Relaxed structures from a DFT study of these cases:
- HfCl4 adsorbed on a full inhibitor layer of 1-hexyne (bound by BuCCH → C6H9* + ½ H2; 6.3 per nm²) on bare Ru(0001)
- the reaction HfCl4 → HfCl3* + Cl* at a full inhibitor layer of 1-hexyne (bound by BuCCH → C6H9* + ½ H2; 6.3 per nm²) on bare Ru(0001)
- HfCl4 adsorbed on a full inhibitor layer of 1-hexyne (bound by BuCCH → C6H9* + ½ H2; 6.3 per nm²), less one molecule per cell, on bare Ru(0001)
- the reaction HfCl4 → HfCl3* + Cl* at a full inhibitor layer of 1-hexyne (bound by BuCCH → C6H9* + ½ H2; 6.3 per nm²), less one molecule per cell, on bare Ru(0001)

They can include metastable forms and reference structures, such as a clean host or a free molecule. Learned potentials proposed many of the starting structures, and made any amorphous part.

A slab (C54Cl4H81HfRu100), relaxed in r2SCAN+rVV10 with the first 50 atoms held:
240
Lattice="13.485 0 0 -6.7425 11.6784 0 0 0 32.5" pbc="T T F"
Ru 0 1.557 6
Ru 2.697 1.557 6
Ru 5.394 1.557 6
Ru 8.091 1.557 6
Ru 10.788 1.557 6
Ru -1.349 3.893 6
Ru 1.348 3.893 6
Ru 4.045 3.893 6
Ru 6.742 3.893 6
Ru 9.439 3.893 6
Ru -2.697 6.229 6
Ru 0 6.229 6
Ru 2.697 6.229 6
Ru 5.394 6.229 6
Ru 8.091 6.229 6
Ru -4.046 8.564 6
Ru -1.349 8.564 6
Ru 1.348 8.564 6
Ru 4.045 8.564 6
Ru 6.742 8.564 6
Ru -5.394 10.9 6
Ru -2.697 10.9 6
Ru 0 10.9 6
Ru 2.697 10.9 6
Ru 5.394 10.9 6
Ru 1.348 0.779 8.126
Ru 4.045 0.779 8.126
Ru 6.742 0.779 8.126
Ru 9.439 0.779 8.126
Ru 12.136 0.779 8.126
Ru 0 3.114 8.126
Ru 2.697 3.114 8.126
Ru 5.394 3.114 8.126
Ru 8.091 3.114 8.126
Ru 10.788 3.114 8.126
Ru -1.349 5.45 8.126
Ru 1.348 5.45 8.126
Ru 4.045 5.45 8.126
Ru 6.742 5.45 8.126
Ru 9.439 5.45 8.126
Ru -2.697 7.786 8.126
Ru 0 7.786 8.126
Ru 2.697 7.786 8.126
Ru 5.394 7.786 8.126
Ru 8.091 7.786 8.126
Ru -4.046 10.121 8.126
Ru -1.349 10.121 8.126
Ru 1.348 10.121 8.126
Ru 4.045 10.121 8.126
Ru 6.742 10.121 8.126
Ru 5.397 1.553 10.22
Ru 8.075 1.567 10.209
Ru 10.809 1.565 10.248
Ru -1.344 3.903 10.201
Ru 1.35 3.885 10.205
Ru 9.436 3.922 10.234
Ru -2.685 6.223 10.238
Ru 8.055 6.234 10.222
Ru 2.704 6.264 10.242
Ru -4.069 8.552 10.248
Ru -1.338 8.577 10.231
Ru 1.353 8.584 10.225
Ru -5.402 10.903 10.205
Ru -2.676 10.917 10.209
Ru 2.689 10.927 10.209
Ru 5.381 10.919 10.183
Ru 0.019 1.518 10.286
Ru 2.685 1.534 10.269
Ru 4.045 3.899 10.256
Ru 6.73 3.925 10.273
Ru -0.014 6.244 10.268
Ru 5.399 6.227 10.288
Ru 4.046 8.554 10.254
Ru 6.747 8.556 10.297
Ru -0.012 10.939 10.276
Ru 1.392 5.415 12.245
Ru 4.116 0.726 12.339
Ru 9.4 0.769 12.3
Ru 0.06 3.07 12.272
Ru 2.65 3.061 12.293
Ru 8.103 3.142 12.326
Ru 10.73 3.106 12.295
Ru 9.438 5.439 12.344
Ru -2.719 7.732 12.302
Ru -3.996 10.08 12.253
Ru 4 10.112 12.3
Ru 6.664 10.103 12.346
Ru 1.372 10.151 12.32
Ru 5.384 3.144 12.353
Ru 3.978 5.428 12.371
Ru -1.348 5.512 12.436
Ru 0.034 7.754 12.393
Ru 2.704 7.8 12.391
Ru -1.39 10.117 12.397
Ru 12.099 0.938 12.48
Ru 6.731 5.439 12.523
Ru 5.357 7.872 12.462
Ru 1.442 0.723 12.572
Ru 6.753 0.732 12.635
Ru 8.147 7.909 12.583
C -1.331 3.876 13.529
C -1.452 8.561 13.627
C -5.358 10.596 13.631
C 5.231 11.058 13.595
C 8.243 1.847 13.748
C 5.216 6.302 13.706
C 1.398 8.764 13.726
C 5.22 1.813 13.809
C 8.208 6.314 13.755
C -1.256 2.559 13.98
C -1.315 7.227 13.985
C -4.812 9.403 14.112
C 5.277 9.784 14.067
C 5.272 0.488 14.159
C 8.433 0.586 14.166
C 8.951 5.344 14.305
Cl 2.237 5.022 14.437
C 2.16 8.048 14.508
Cl 2.121 1.9 14.561
C 5.463 5.63 14.871
Hf 4.39 3.657 15.046
H 10.12 3.922 15.317
H -0.169 6.011 15.263
C -1.105 6.578 15.314
H -3.804 7.983 15.316
H 2.92 10.997 15.29
H -0.376 1.274 15.397
C -1.098 2.092 15.394
H -1.867 5.809 15.442
C -4.1 9.032 15.385
H -3.169 9.607 15.415
H -1.25 10.461 15.433
C 1.994 11.561 15.439
C 9.25 4.557 15.511
H 6.256 8.669 15.532
C 5.376 9.307 15.473
C -1.343 11.547 15.515
H 8.409 3.857 15.628
H 1.232 10.8 15.617
H 11.439 1.637 15.703
H 6.901 6.979 15.73
H 4.534 8.647 15.677
H 6.355 0.238 15.895
C 2.373 7.575 15.891
C 6.306 6.109 16.016
H 3.314 7.023 15.957
H 0.23 3.663 16.052
H 1.605 6.814 16.073
H 7.002 5.304 16.227
H -0.344 8.303 16.338
H 6.363 11.023 16.308
C -0.667 3.145 16.409
H 4.625 11.104 16.421
H -3.311 11.372 16.44
H 4.075 1.302 16.456
H 9.742 1.446 16.543
Cl 6.165 3.025 16.534
H -1.449 3.904 16.519
C -1.083 7.515 16.508
C 5.475 10.42 16.52
C 4.36 0.256 16.566
C 8.839 0.834 16.636
H 8.005 1.535 16.595
H -2.043 8.019 16.599
H 7.727 8.629 16.692
C -4.863 9.252 16.692
C 9.437 5.323 16.828
H -3.133 5.912 16.792
H -5.202 10.292 16.752
H 3.014 9.381 16.899
H 8.631 6.042 16.967
C 2.277 8.592 17.038
H 1.303 9.086 17.019
Cl 3.057 3.747 17.112
C 5.533 6.37 17.31
H 5.092 7.365 17.267
H 4.707 5.662 17.406
H 0.475 1.807 17.615
C -0.385 2.474 17.746
H 0.216 6.281 17.683
H 10.283 3.626 17.837
C -0.77 6.743 17.78
H -1.457 5.898 17.863
H -3.739 7.855 17.874
C -4.026 8.91 17.921
H -3.093 9.477 17.878
C 5.537 9.877 17.943
C 4.923 0.08 17.972
C 8.827 0.121 17.978
H 5.853 0.654 18.04
H 12.249 1.831 17.998
H 8.553 3.78 18.017
C 9.483 4.356 18.005
H 6.361 9.167 18.024
H 2.936 11.12 18.047
H 1.191 11.167 18.033
H 4.636 9.294 18.14
H -1.541 10.71 18.139
H 7.291 6.897 18.427
H 3.443 7.383 18.383
C 2.482 7.898 18.388
C 6.415 6.251 18.543
H 1.74 7.105 18.496
H 6.795 5.225 18.594
H 0.715 4.094 18.673
H 2.974 0.109 18.922
C -0.117 3.426 18.902
H -0.293 8.52 18.925
H 6.589 11.536 18.866
C 3.958 0.567 19.043
H 3.824 1.647 18.964
C -0.849 7.588 19.043
C 5.691 10.936 19.023
H 4.84 11.621 19.04
H 7.978 1.738 19.148
H -0.995 4.038 19.122
C 8.843 1.07 19.167
H 9.741 1.693 19.164
H -1.881 7.854 19.274
C -4.702 9.176 19.261
H -5.072 10.199 19.328
C 9.687 5.032 19.355
H -2.849 5.569 19.4
H 7.935 8.511 19.435
H 8.894 5.753 19.562
C 2.416 8.811 19.608
H 1.485 9.379 19.645
H 3.234 9.533 19.629
H 0.137 2.875 19.81
C 5.693 6.594 19.838
H 5.348 7.632 19.841
H -0.437 7.062 19.907
H 4.316 0.335 20.048
H 4.818 5.953 19.975
H 5.766 10.475 20.011
H 8.823 0.519 20.109
H -3.998 9.027 20.083
H 9.686 4.297 20.162
H 2.479 8.219 20.523
H 6.344 6.459 20.704

A slab (C54Cl4H81HfRu100), relaxed in r2SCAN+rVV10 with the first 50 atoms held:
240
Lattice="13.485 0 0 -6.7425 11.6784 0 0 0 32.5" pbc="T T F"
Ru 0 1.557 6
Ru 2.697 1.557 6
Ru 5.394 1.557 6
Ru 8.091 1.557 6
Ru 10.788 1.557 6
Ru -1.349 3.893 6
Ru 1.348 3.893 6
Ru 4.045 3.893 6
Ru 6.742 3.893 6
Ru 9.439 3.893 6
Ru -2.697 6.229 6
Ru 0 6.229 6
Ru 2.697 6.229 6
Ru 5.394 6.229 6
Ru 8.091 6.229 6
Ru -4.046 8.564 6
Ru -1.349 8.564 6
Ru 1.348 8.564 6
Ru 4.045 8.564 6
Ru 6.742 8.564 6
Ru -5.394 10.9 6
Ru -2.697 10.9 6
Ru 0 10.9 6
Ru 2.697 10.9 6
Ru 5.394 10.9 6
Ru 1.348 0.779 8.126
Ru 4.045 0.779 8.126
Ru 6.742 0.779 8.126
Ru 9.439 0.779 8.126
Ru 12.136 0.779 8.126
Ru 0 3.114 8.126
Ru 2.697 3.114 8.126
Ru 5.394 3.114 8.126
Ru 8.091 3.114 8.126
Ru 10.788 3.114 8.126
Ru -1.349 5.45 8.126
Ru 1.348 5.45 8.126
Ru 4.045 5.45 8.126
Ru 6.742 5.45 8.126
Ru 9.439 5.45 8.126
Ru -2.697 7.786 8.126
Ru 0 7.786 8.126
Ru 2.697 7.786 8.126
Ru 5.394 7.786 8.126
Ru 8.091 7.786 8.126
Ru -4.046 10.121 8.126
Ru -1.349 10.121 8.126
Ru 1.348 10.121 8.126
Ru 4.045 10.121 8.126
Ru 6.742 10.121 8.126
Ru 5.399 1.551 10.223
Ru 8.075 1.566 10.214
Ru -1.344 3.901 10.196
Ru 1.35 3.886 10.203
Ru 9.436 3.922 10.235
Ru 2.704 6.245 10.227
Ru 8.054 6.234 10.223
Ru -4.069 8.556 10.249
Ru -1.334 8.579 10.234
Ru 1.352 8.585 10.224
Ru 4.051 8.557 10.242
Ru -5.405 10.904 10.211
Ru -2.673 10.913 10.211
Ru 2.685 10.93 10.211
Ru 5.385 10.918 10.187
Ru 0.018 1.52 10.285
Ru 2.687 1.533 10.265
Ru 10.806 1.56 10.252
Ru 4.049 3.9 10.255
Ru 6.73 3.926 10.274
Ru -2.684 6.223 10.25
Ru -0.023 6.237 10.265
Ru 5.403 6.227 10.286
Ru 6.747 8.561 10.294
Ru -0.01 10.941 10.28
Ru 1.383 5.427 12.241
Ru 4.117 0.718 12.341
Ru 9.402 0.764 12.309
Ru 0.055 3.077 12.271
Ru 2.654 3.061 12.286
Ru 8.103 3.14 12.329
Ru 10.729 3.106 12.296
Ru 9.432 5.439 12.344
Ru -2.736 7.734 12.306
Ru 2.675 7.812 12.298
Ru -3.999 10.086 12.255
Ru 1.383 10.108 12.332
Ru 4 10.108 12.29
Ru 5.385 3.142 12.352
Ru 3.965 5.428 12.385
Ru 0.077 7.742 12.359
Ru 5.346 7.872 12.447
Ru -1.376 10.108 12.395
Ru 6.659 10.105 12.361
Ru 12.099 0.942 12.482
Ru 6.724 5.44 12.534
Ru -1.344 5.532 12.46
Ru 1.44 0.735 12.569
Ru 6.748 0.73 12.639
Ru 8.145 7.911 12.577
C -1.336 3.88 13.528
C -1.403 8.524 13.59
C -5.361 10.626 13.633
C 5.221 11.069 13.603
C 8.236 1.842 13.749
C 5.218 6.32 13.704
C 5.215 1.822 13.809
C 8.202 6.322 13.755
C 1.567 8.837 13.884
C -1.261 2.563 13.981
C -1.295 7.191 13.977
C -4.83 9.422 14.102
C 5.222 9.803 14.085
C 5.261 0.498 14.162
C 8.442 0.592 14.188
C 8.938 5.345 14.303
Cl 2.352 5.229 14.419
Cl 2.104 2.036 14.517
C 5.469 5.653 14.873
C 1.922 8.21 14.909
Hf 4.384 3.691 15.036
H 10.105 3.924 15.318
H -0.122 6.074 15.313
C -1.084 6.596 15.337
H -3.868 7.99 15.332
H -0.368 1.288 15.403
C -1.097 2.102 15.397
C -4.142 9.046 15.385
H -3.199 9.602 15.421
H -1.286 10.468 15.435
H 2.909 11.013 15.35
C 9.239 4.565 15.512
H -1.811 5.795 15.471
C 5.226 9.326 15.495
C -1.37 11.556 15.517
C 1.989 11.59 15.479
H 8.394 3.872 15.64
H 6.018 8.587 15.598
H 11.445 1.639 15.708
H 6.896 7.012 15.743
H 4.297 8.779 15.665
H 1.221 10.837 15.669
H 6.328 0.237 15.909
H 0.213 3.693 16.046
C 6.3 6.138 16.022
H 7 5.338 16.242
H 3.187 7.137 16.179
C 2.2 7.611 16.203
H -0.42 8.376 16.341
H 6.318 10.99 16.308
H 4.044 1.325 16.424
C -0.676 3.164 16.407
H 1.51 6.781 16.378
H -3.353 11.398 16.408
C 4.319 0.277 16.548
Cl 6.14 3.049 16.542
H -1.468 3.913 16.516
C -1.128 7.559 16.512
C 5.404 10.434 16.538
H 4.589 11.16 16.452
H 9.739 1.489 16.567
H 8.002 1.588 16.6
H -2.111 8.022 16.57
C 8.83 0.884 16.66
H 7.646 8.714 16.661
C -4.92 9.301 16.677
H -5.22 10.353 16.726
C 9.438 5.344 16.82
H -3.128 5.924 16.775
H 8.637 6.069 16.953
Cl 3.026 3.79 17.089
H 2.83 9.399 17.211
C 5.517 6.389 17.316
H 5.051 7.375 17.275
H 4.708 5.663 17.414
C 2.128 8.584 17.384
H 1.139 9.047 17.424
H 0.484 1.847 17.623
C -0.384 2.506 17.748
H 10.275 3.653 17.849
H 0.182 6.402 17.763
C -0.822 6.83 17.815
H -1.48 5.962 17.894
H -3.835 7.879 17.864
C -4.102 8.939 17.913
H -3.158 9.486 17.871
C 4.855 0.11 17.965
C 8.799 0.195 18.017
H 5.787 0.678 18.046
H 12.257 1.857 18.007
H 8.545 3.814 18.017
C 9.476 4.388 18.007
H 6.28 9.173 18.039
C 5.468 9.897 17.963
H -1.62 10.739 18.144
H 1.164 11.241 18.072
H 2.909 11.197 18.11
H 4.559 9.331 18.178
H 7.284 6.936 18.406
C 6.415 6.283 18.539
H 6.806 5.262 18.582
H 3.412 7.407 18.639
H 0.698 4.149 18.655
C 2.436 7.891 18.708
H 2.89 0.156 18.881
H 3.746 1.691 18.925
C -0.125 3.473 18.894
H 1.722 7.08 18.87
H 6.555 11.552 18.851
C 3.873 0.61 19.015
H -0.405 8.619 18.975
C 5.655 10.963 19.032
H -1.011 4.075 19.109
C -0.963 7.685 19.066
H 4.812 11.657 19.06
C 8.801 1.162 19.192
H 7.938 1.832 19.151
H 9.701 1.782 19.195
H -2.005 7.946 19.252
C -4.772 9.218 19.253
H -5.125 10.247 19.319
C 9.672 5.072 19.354
H -2.859 5.6 19.407
H 7.856 8.568 19.433
H 8.884 5.802 19.548
H 0.139 2.935 19.807
H 3.186 9.603 19.829
C 5.72 6.617 19.851
H -0.59 7.161 19.949
H 5.372 7.653 19.87
C 2.416 8.832 19.907
H 4.212 0.385 20.028
H 4.852 5.971 20.005
H 1.455 9.341 20.001
H 5.745 10.51 20.022
H 8.764 0.623 20.141
H -4.067 9.061 20.073
H 9.656 4.342 20.166
H 6.393 6.479 20.7
H 2.593 8.282 20.833
